Relaxed structures from a DFT study of these cases:
- bis(ethylcyclopentadienyl)ruthenium adsorbed on a full inhibitor layer of pivalic acid (bound by tBuCOOH → C5H9O2* + ½ H2; 3.4 per nm²) on bare Cu(111)
- the reaction Ru(EtCp)2 → C14H17Ru* + H* (by C-H scission; Ru(EtCp)2 = bis(ethylcyclopentadienyl)ruthenium) at a full inhibitor layer of pivalic acid (bound by tBuCOOH → C5H9O2* + ½ H2; 3.4 per nm²) on bare Cu(111)
- bis(ethylcyclopentadienyl)ruthenium adsorbed on a full inhibitor layer of pivalic acid (bound by tBuCOOH → C5H9O2* + ½ H2; 3.4 per nm²), less one molecule per cell, on bare Cu(111)
- the reaction Ru(EtCp)2 → C14H17Ru* + H* (by C-H scission; Ru(EtCp)2 = bis(ethylcyclopentadienyl)ruthenium) at a full inhibitor layer of pivalic acid (bound by tBuCOOH → C5H9O2* + ½ H2; 3.4 per nm²), less one molecule per cell, on bare Cu(111)

They can include metastable forms and reference structures, such as a clean host or a free molecule. Learned potentials proposed many of the starting structures, and made any amorphous part.

A slab (C34Cu108H54O8Ru), relaxed in r2SCAN+rVV10 with the first 54 atoms held:
205
Lattice="13.0813 0 0 -6.5407 11.3288 0 0 0 30" pbc="T T F"
Cu 2.907 0 6
Cu 7.267 0 6
Cu 11.628 0 6
Cu 0.727 1.259 6
Cu 5.087 1.259 6
Cu 9.448 1.259 6
Cu -1.454 2.518 6
Cu 2.907 2.518 6
Cu 7.267 2.518 6
Cu 0.727 3.776 6
Cu 5.087 3.776 6
Cu 9.448 3.776 6
Cu -1.454 5.035 6
Cu 2.907 5.035 6
Cu 7.267 5.035 6
Cu -3.634 6.294 6
Cu 0.727 6.294 6
Cu 5.087 6.294 6
Cu -1.454 7.553 6
Cu 2.907 7.553 6
Cu 7.267 7.553 6
Cu -3.634 8.811 6
Cu 0.727 8.811 6
Cu 5.087 8.811 6
Cu -5.814 10.07 6
Cu -1.453 10.07 6
Cu 2.907 10.07 6
Cu 1.454 0 8.056
Cu 5.814 0 8.056
Cu 10.174 0 8.056
Cu -0.727 1.259 8.056
Cu 3.634 1.259 8.056
Cu 7.994 1.259 8.056
Cu 1.454 2.518 8.056
Cu 5.814 2.518 8.056
Cu 10.174 2.518 8.056
Cu -0.727 3.776 8.056
Cu 3.634 3.776 8.056
Cu 7.994 3.776 8.056
Cu -2.907 5.035 8.056
Cu 1.454 5.035 8.056
Cu 5.814 5.035 8.056
Cu -0.727 6.294 8.056
Cu 3.634 6.294 8.056
Cu 7.994 6.294 8.056
Cu -2.907 7.553 8.056
Cu 1.454 7.553 8.056
Cu 5.814 7.553 8.056
Cu -5.087 8.811 8.056
Cu -0.727 8.811 8.056
Cu 3.634 8.811 8.056
Cu -2.907 10.07 8.056
Cu 1.454 10.07 8.056
Cu 5.814 10.07 8.056
Cu 2.194 1.239 10.091
Cu 6.506 1.245 10.12
Cu 10.925 1.258 10.133
Cu -0.011 2.524 10.134
Cu 4.386 2.506 10.144
Cu 8.702 2.5 10.081
Cu 6.539 3.75 10.126
Cu 10.903 3.742 10.095
Cu 2.157 3.762 10.096
Cu -0.001 5.011 10.093
Cu 4.381 5.002 10.104
Cu 8.708 5.031 10.098
Cu -2.211 6.285 10.078
Cu 2.186 6.282 10.077
Cu 6.545 6.285 10.094
Cu -0.009 7.544 10.09
Cu 8.706 7.548 10.05
Cu 4.357 7.587 10.109
Cu -2.205 8.806 10.109
Cu 2.147 8.8 10.101
Cu 6.507 8.787 10.139
Cu -0.033 10.031 10.111
Cu -4.359 10.066 10.122
Cu 4.365 10.052 10.09
Cu 2.172 11.32 10.061
Cu 6.529 11.321 10.085
Cu -2.183 11.314 10.179
Cu 2.88 10.06 12.043
Cu 0.715 1.245 12.072
Cu 9.446 1.237 12.067
Cu 7.301 2.439 12.132
Cu 2.906 2.541 12.063
Cu 9.44 3.778 12.077
Cu -1.489 5.046 12.057
Cu 2.937 5.041 12.081
Cu 7.265 5.037 12.126
Cu 0.739 6.264 12.082
Cu 5.092 6.36 12.057
Cu -1.467 7.485 12.075
Cu 2.913 7.527 12.098
Cu -3.687 8.751 12.143
Cu 7.237 10.048 12.085
Cu 0.719 11.27 12.052
Cu 0.752 3.775 12.198
Cu 9.419 6.277 12.175
Cu 7.257 7.545 12.175
Cu 0.743 8.743 12.197
Cu -1.475 9.989 12.19
Cu -3.694 11.287 12.202
Cu 5.075 11.306 12.16
Cu 5.067 1.219 12.253
Cu 11.612 2.513 12.267
Cu 5.12 3.801 12.259
Cu 5.047 8.856 12.518
H 8.701 7.522 13.149
C 4.696 10.414 13.914
H 4.576 6.154 14.037
O 2.674 0.34 14.144
O 7.4 2.314 14.096
O 0.522 4.036 14.142
O 6.033 4.083 14.131
O -1.473 9.496 14.112
O 4.665 1.361 14.211
O 0.595 8.628 14.18
H 2.441 10.213 14.211
O -1.387 2.869 14.259
C 3.424 10.412 14.629
C 3.539 1.074 14.706
C 6.848 3.279 14.686
C -0.524 3.655 14.743
C -0.446 9.09 14.728
H 6.759 10.747 14.771
H -2.318 5.504 14.937
C 5.692 10.673 14.947
C 4.707 6.671 14.98
H 2.491 3.596 15.051
H 9.232 4.164 15.109
H -0.764 6.309 15.147
H 6.906 7.04 15.077
H 8.083 5.497 15.204
H 4.23 3.53 15.376
Ru 4.663 8.833 15.464
C -1.497 5.662 15.637
C 5.941 7.093 15.556
H 1.002 1.646 15.714
C 8.479 4.638 15.742
H 2.613 6.726 15.727
H 5.948 0.112 15.797
C 3.25 3.269 15.765
C 3.66 6.914 15.904
H 1.059 10.868 15.907
C 3.156 1.759 16.026
C 3.647 10.69 15.999
H 8.735 1.917 16.112
C 7.379 3.622 16.085
C -0.824 4.346 16.078
C -0.417 9.314 16.235
C 5.049 10.855 16.213
H 1.136 5.266 16.254
H -2.534 9.787 16.301
C 0.065 10.764 16.338
C 1.757 1.343 16.442
H 10.552 3.035 16.402
H 1.703 0.259 16.549
H 5.704 4.946 16.512
H -1.89 6.176 16.517
H 1.589 8.568 16.543
H -5.195 9.136 16.562
H 3.096 3.815 16.698
H 8.962 4.985 16.658
C 8.02 2.417 16.764
H 8.52 7.517 16.808
H -2.156 8.139 16.778
C -1.811 9.17 16.834
H 2.894 10.74 16.769
H 5.142 1.638 16.888
C 0.433 4.701 16.862
H 0.332 7.365 16.851
C 5.677 7.541 16.888
C 0.588 8.418 16.947
C -1.728 3.499 16.964
C 6.351 4.244 17.024
H 7.262 1.696 17.057
C 4.257 7.449 17.086
C 4.117 1.402 17.157
H 0.936 3.807 17.223
C 8.026 8.351 17.31
H 4.061 0.346 17.421
H 1.517 1.788 17.411
H -1.145 2.707 17.437
H 0.107 11.057 17.39
H -0.514 0.893 17.479
H 5.727 3.483 17.489
C 5.667 11.193 17.532
H 8.534 2.748 17.671
H 0.152 5.302 17.731
H 6.56 10.586 17.689
H -2.155 4.112 17.762
H 6.875 4.773 17.824
C 6.697 7.917 17.912
H -1.794 9.464 17.887
H 3.85 1.989 18.04
H 3.73 7.734 17.986
H 0.6 8.668 18.012
H -4.377 8.723 18.078
H 10.434 0.447 18.637
H 6.86 7.046 18.56
H 6.29 8.694 18.564
C 4.718 11.064 18.715
H 4.287 10.062 18.776
H 5.242 11.266 19.65

A slab (C20Cu108H36O8), relaxed in r2SCAN+rVV10 with the first 54 atoms held:
172
Lattice="13.0813 0 0 -6.5407 11.3288 0 0 0 25" pbc="T T F"
Cu 2.907 0 6
Cu 7.267 0 6
Cu 11.628 0 6
Cu 0.727 1.259 6
Cu 5.087 1.259 6
Cu 9.448 1.259 6
Cu -1.454 2.518 6
Cu 2.907 2.518 6
Cu 7.267 2.518 6
Cu 0.727 3.776 6
Cu 5.087 3.776 6
Cu 9.448 3.776 6
Cu -1.454 5.035 6
Cu 2.907 5.035 6
Cu 7.267 5.035 6
Cu -3.634 6.294 6
Cu 0.727 6.294 6
Cu 5.087 6.294 6
Cu -1.454 7.553 6
Cu 2.907 7.553 6
Cu 7.267 7.553 6
Cu -3.634 8.811 6
Cu 0.727 8.811 6
Cu 5.087 8.811 6
Cu -5.814 10.07 6
Cu -1.453 10.07 6
Cu 2.907 10.07 6
Cu 1.454 0 8.056
Cu 5.814 0 8.056
Cu 10.174 0 8.056
Cu -0.727 1.259 8.056
Cu 3.634 1.259 8.056
Cu 7.994 1.259 8.056
Cu 1.454 2.518 8.056
Cu 5.814 2.518 8.056
Cu 10.174 2.518 8.056
Cu -0.727 3.776 8.056
Cu 3.634 3.776 8.056
Cu 7.994 3.776 8.056
Cu -2.907 5.035 8.056
Cu 1.454 5.035 8.056
Cu 5.814 5.035 8.056
Cu -0.727 6.294 8.056
Cu 3.634 6.294 8.056
Cu 7.994 6.294 8.056
Cu -2.907 7.553 8.056
Cu 1.454 7.553 8.056
Cu 5.814 7.553 8.056
Cu -5.087 8.811 8.056
Cu -0.727 8.811 8.056
Cu 3.634 8.811 8.056
Cu -2.907 10.07 8.056
Cu 1.454 10.07 8.056
Cu 5.814 10.07 8.056
Cu 2.185 1.226 10.095
Cu 10.909 1.269 10.137
Cu -0.014 2.519 10.14
Cu 4.37 2.5 10.138
Cu 8.68 2.494 10.127
Cu 6.53 3.748 10.126
Cu 10.899 3.736 10.099
Cu 2.159 3.754 10.103
Cu -0.004 5.013 10.084
Cu 4.365 5.006 10.092
Cu 8.718 5.013 10.074
Cu -2.191 6.29 10.063
Cu 2.172 6.284 10.08
Cu 6.528 6.277 10.079
Cu -0.003 7.549 10.095
Cu 4.354 7.542 10.078
Cu 8.711 7.542 10.077
Cu -2.179 8.833 10.122
Cu 2.162 8.806 10.098
Cu 6.531 8.794 10.078
Cu -4.366 10.058 10.089
Cu -0.016 10.051 10.129
Cu 4.352 10.06 10.083
Cu 2.168 11.316 10.084
Cu 6.53 11.316 10.086
Cu 6.507 1.266 10.182
Cu -2.166 11.313 10.181
Cu -1.497 5.048 12.039
Cu 0.697 1.216 12.096
Cu 9.443 1.222 12.123
Cu 2.868 2.506 12.084
Cu 9.437 3.77 12.093
Cu 2.903 5.044 12.077
Cu 7.293 5.068 12.07
Cu 0.726 6.269 12.092
Cu 5.093 6.318 12.113
Cu 9.431 6.278 12.115
Cu -1.482 7.504 12.088
Cu 2.941 7.519 12.101
Cu 7.253 7.544 12.125
Cu -3.664 8.745 12.105
Cu 5.073 8.795 12.128
Cu 7.21 10.02 12.105
Cu 2.926 10.062 12.113
Cu -3.689 11.242 12.125
Cu 0.749 11.324 12.101
Cu 5.076 11.296 12.136
Cu 0.741 3.761 12.188
Cu 5.057 3.797 12.167
Cu 0.768 8.74 12.151
Cu 5.039 1.235 12.298
Cu 7.271 2.513 12.289
Cu 11.608 2.494 12.297
Cu -1.422 9.991 12.279
O 0.395 4.401 14.037
O 5.321 4.261 14.059
O 0.904 8.752 14.098
O -3.753 11.14 14.053
O 4.375 1.386 14.203
O 7.192 3.038 14.22
O -1.438 3.128 14.217
O -0.984 9.951 14.232
C -0.651 4.016 14.649
C 3.432 0.698 14.686
C 6.348 3.859 14.682
H -2.523 5.848 14.709
C 0.076 9.472 14.728
H -0.983 6.707 14.889
H 1.095 1.773 15.04
H 7.364 6.315 14.981
H 8.612 5.086 15.255
H 8.155 0.22 15.444
H 2.288 3.04 15.392
C -1.708 6.069 15.404
H 6.455 0.611 15.724
C 7.738 5.571 15.691
C 1.827 2.126 15.773
C -1.031 4.783 15.919
H 5.067 6.004 15.906
C 6.657 4.528 16.026
H 2.524 9.273 16.044
C 7.299 0.033 16.101
C 2.881 1.044 16.069
H 0.936 5.684 16.096
H -5.198 10.844 16.1
H 10.195 3.695 16.192
H -2.127 6.627 16.245
C 0.433 9.86 16.161
H 4.489 2.418 16.456
H 8.053 2.965 16.588
C 5.433 5.242 16.594
H 8.045 6.093 16.602
H 1.295 2.361 16.698
C 0.199 5.192 16.731
H 1.459 8.01 16.66
C 1.647 9.084 16.663
H -1.662 10.077 16.657
C -4.356 11.172 16.707
C -2.004 3.97 16.766
H 4.615 4.548 16.791
H -3.682 10.324 16.829
C 3.953 1.629 16.979
C 7.224 3.52 17.025
H 7.56 0.39 17.101
H -1.535 3.049 17.119
C -0.771 9.608 17.068
H 0.671 4.336 17.211
H -0.963 8.537 17.167
H 4.673 0.873 17.293
H 6.465 2.804 17.341
H 5.704 5.726 17.536
H -0.106 5.888 17.516
H -2.319 4.552 17.636
H 1.814 0.126 17.695
H 1.873 9.392 17.687
H 3.491 2.053 17.874
H 7.584 4.049 17.91
H -0.582 10.014 18.065

A slab (C34Cu108H54O8Ru), relaxed in r2SCAN+rVV10 with the first 54 atoms held:
205
Lattice="13.0813 0 0 -6.5407 11.3288 0 0 0 30" pbc="T T F"
Cu 2.907 0 6
Cu 7.267 0 6
Cu 11.628 0 6
Cu 0.727 1.259 6
Cu 5.087 1.259 6
Cu 9.448 1.259 6
Cu -1.454 2.518 6
Cu 2.907 2.518 6
Cu 7.267 2.518 6
Cu 0.727 3.776 6
Cu 5.087 3.776 6
Cu 9.448 3.776 6
Cu -1.454 5.035 6
Cu 2.907 5.035 6
Cu 7.267 5.035 6
Cu -3.634 6.294 6
Cu 0.727 6.294 6
Cu 5.087 6.294 6
Cu -1.454 7.553 6
Cu 2.907 7.553 6
Cu 7.267 7.553 6
Cu -3.634 8.811 6
Cu 0.727 8.811 6
Cu 5.087 8.811 6
Cu -5.814 10.07 6
Cu -1.453 10.07 6
Cu 2.907 10.07 6
Cu 1.454 0 8.056
Cu 5.814 0 8.056
Cu 10.174 0 8.056
Cu -0.727 1.259 8.056
Cu 3.634 1.259 8.056
Cu 7.994 1.259 8.056
Cu 1.454 2.518 8.056
Cu 5.814 2.518 8.056
Cu 10.174 2.518 8.056
Cu -0.727 3.776 8.056
Cu 3.634 3.776 8.056
Cu 7.994 3.776 8.056
Cu -2.907 5.035 8.056
Cu 1.454 5.035 8.056
Cu 5.814 5.035 8.056
Cu -0.727 6.294 8.056
Cu 3.634 6.294 8.056
Cu 7.994 6.294 8.056
Cu -2.907 7.553 8.056
Cu 1.454 7.553 8.056
Cu 5.814 7.553 8.056
Cu -5.087 8.811 8.056
Cu -0.727 8.811 8.056
Cu 3.634 8.811 8.056
Cu -2.907 10.07 8.056
Cu 1.454 10.07 8.056
Cu 5.814 10.07 8.056
Cu 2.191 1.227 10.103
Cu 6.547 1.267 10.13
Cu 10.9 1.251 10.095
Cu -0.007 2.497 10.099
Cu 4.36 2.53 10.089
Cu 8.69 2.506 10.104
Cu 2.148 3.767 10.113
Cu 10.906 3.751 10.088
Cu -0.007 5.006 10.085
Cu 4.344 5.024 10.149
Cu 8.702 5.022 10.078
Cu -2.183 6.285 10.069
Cu 2.178 6.269 10.086
Cu 6.521 6.258 10.124
Cu 4.371 7.52 10.091
Cu 8.713 7.538 10.065
Cu 0.002 7.557 10.093
Cu -2.161 8.83 10.104
Cu 2.152 8.797 10.104
Cu 6.549 8.817 10.095
Cu -4.374 10.071 10.125
Cu -0.003 10.061 10.123
Cu 4.345 10.053 10.064
Cu -2.188 11.314 10.129
Cu 2.157 11.318 10.095
Cu 6.538 11.292 10.115
Cu 6.531 3.759 10.174
Cu 7.281 0.008 12.137
Cu 0.718 1.216 12.078
Cu 9.449 1.216 12.114
Cu 5.077 1.308 12.081
Cu 2.878 2.499 12.077
Cu 9.489 3.752 12.052
Cu -1.486 5.047 12.094
Cu -3.614 6.295 12.09
Cu 0.68 6.261 12.074
Cu -1.467 7.523 12.109
Cu 2.904 7.522 12.063
Cu 7.272 7.557 12.068
Cu -3.608 8.76 12.052
Cu 5.07 8.809 12.068
Cu 2.91 10.055 12.09
Cu 5.061 11.294 12.108
Cu 2.905 0.004 12.218
Cu 11.58 2.46 12.166
Cu 0.661 3.756 12.176
Cu 5.046 3.783 12.214
Cu 2.807 5.014 12.167
Cu 7.301 5.04 12.155
Cu 5.093 6.303 12.229
Cu 0.731 8.733 12.21
Cu 7.239 10.045 12.248
Cu -1.434 10.055 12.192
Cu 7.299 2.512 12.301
O -0.257 3.011 13.931
O 7.916 5.021 14.043
O -0.464 10.822 13.967
H 3.459 8.504 14.075
O -3.511 10.817 14.14
O 0.63 8.893 14.228
O -5.456 9.709 14.204
O 7.792 2.807 14.343
H 2.815 3.273 14.41
C 4.78 4.345 14.365
C 3.361 4.212 14.457
C 5.086 5.748 14.464
H 1.757 5.817 14.469
H 5.487 3.545 14.558
C 2.803 5.536 14.553
C 3.887 6.467 14.595
H 12.451 0.448 14.655
C 8.079 3.97 14.736
H 6.074 6.138 14.663
C -4.337 10.034 14.692
C 0.251 10.017 14.652
H -3.779 7.46 14.869
H -2.255 8.361 14.907
H 5.798 8.486 14.945
C 3.717 7.896 14.967
H 8.781 0.482 15.06
H -2.818 5.416 15.074
H 2.792 10.136 15.117
H 11.058 1.368 15.239
C 0.062 3.168 15.152
H 1.709 1.131 15.3
H 10.688 3.719 15.26
C 12.02 0.941 15.531
C -3.138 8.088 15.494
O 0.598 4.23 15.56
H 2.836 7.973 15.604
C 4.942 8.493 15.622
C 2.255 10.902 15.668
C 10.205 4.566 15.753
H 6.6 1.173 15.871
H 4.773 9.532 15.902
C -3.884 9.342 15.981
C 0.813 10.476 16.002
C -0.128 1.997 16.108
C 8.749 4.213 16.094
H -2.104 10.502 16.05
H 8.015 6.256 16.166
H 11.841 0.176 16.29
C 1.277 1.402 16.265
H -2.808 7.498 16.354
H 7.369 8.247 16.357
H 9.152 2.124 16.541
H 5.209 7.937 16.524
C 6.666 0.366 16.601
Ru 2.351 4.746 16.636
H 1.22 8.411 16.571
H 2.795 11.114 16.595
H -2.317 4.805 16.661
C -2.894 10.21 16.733
H 1.947 2.113 16.758
C 8.057 5.377 16.801
H 1.211 0.502 16.877
C -5.054 8.942 16.868
H 5.676 0.149 16.987
C 8.7 2.999 17.003
C 0.79 9.316 16.999
H 5.309 3.045 17.094
H 7.036 5.1 17.08
H -3.352 11.118 17.128
H -5.653 9.805 17.165
H 7.67 2.756 17.255
H 4.937 5.765 17.26
H -0.236 9.083 17.293
H 7.275 0.708 17.439
H 11.382 2.701 17.433
C -0.639 2.464 17.473
H -2.469 9.651 17.57
C 4.028 5.424 17.731
H 8.597 5.632 17.717
H 4.096 1.988 17.788
H -0.097 3.346 17.814
H -4.677 8.459 17.773
H 9.228 3.22 17.935
H 2.775 7.279 17.854
H 1.347 9.592 17.898
C 4.661 2.907 17.965
C 2.876 6.218 18.028
C 3.727 4.064 18.074
H -0.501 1.661 18.203
C 1.876 5.36 18.616
C 2.409 4.042 18.662
H 0.893 5.668 18.941
H 1.908 3.161 19.036
H 6.165 1.899 19.166
C 5.505 2.764 19.235
H 6.12 3.652 19.393
H 4.867 2.637 20.112
